Relaxed crystal structures

V4SiSb2 (I4/mcm), relaxed in r2SCAN:
{"group": "I4/mcm", "cell": {"a": 10.032, "c": 4.72}, "sites": [["V", "16k", 0.08, 0.2062, 0], ["Si", "4a", 0, 0, 0.25], ["Sb", "8h", 0.1483, 0.6483, 0]]}

V5Al2C3 (R-3m), relaxed in r2SCAN:
{"group": "R-3m", "cell": {"a": 2.898, "c": 46.417}, "sites": [["V", "3a", 0, 0, 0], ["V", "6c", 0, 0, 0.1907], ["V", "6c", 0, 0, 0.2836], ["Al", "6c", 0, 0, 0.0962], ["C", "3b", 0, 0, 0.5], ["C", "6c", 0, 0, 0.3599]]}

Zr2V3Si4 (Pnma), no spin, relaxed in r2SCAN:
{"group": "Pnma", "cell": {"a": 6.474, "b": 12.514, "c": 6.616}, "sites": [["Zr", "8d", -0.0037, 0.0955, 0.1704], ["V", "4c", 0.3363, 0.25, -0.0078], ["V", "8d", 0.3378, 0.8755, 0.1697], ["Si", "4c", 0.1986, 0.25, 0.3716], ["Si", "4c", 0.9618, 0.25, 0.872], ["Si", "8d", 0.1668, 0.9595, 0.457]]}

V6SiSb (Pm-3), relaxed in r2SCAN:
{"group": "Pm-3", "cell": {"a": 4.8}, "sites": [["V", "6f", 0.2365, 0, 0.5], ["Si", "1a", 0, 0, 0], ["Sb", "1b", 0.5, 0.5, 0.5]]}
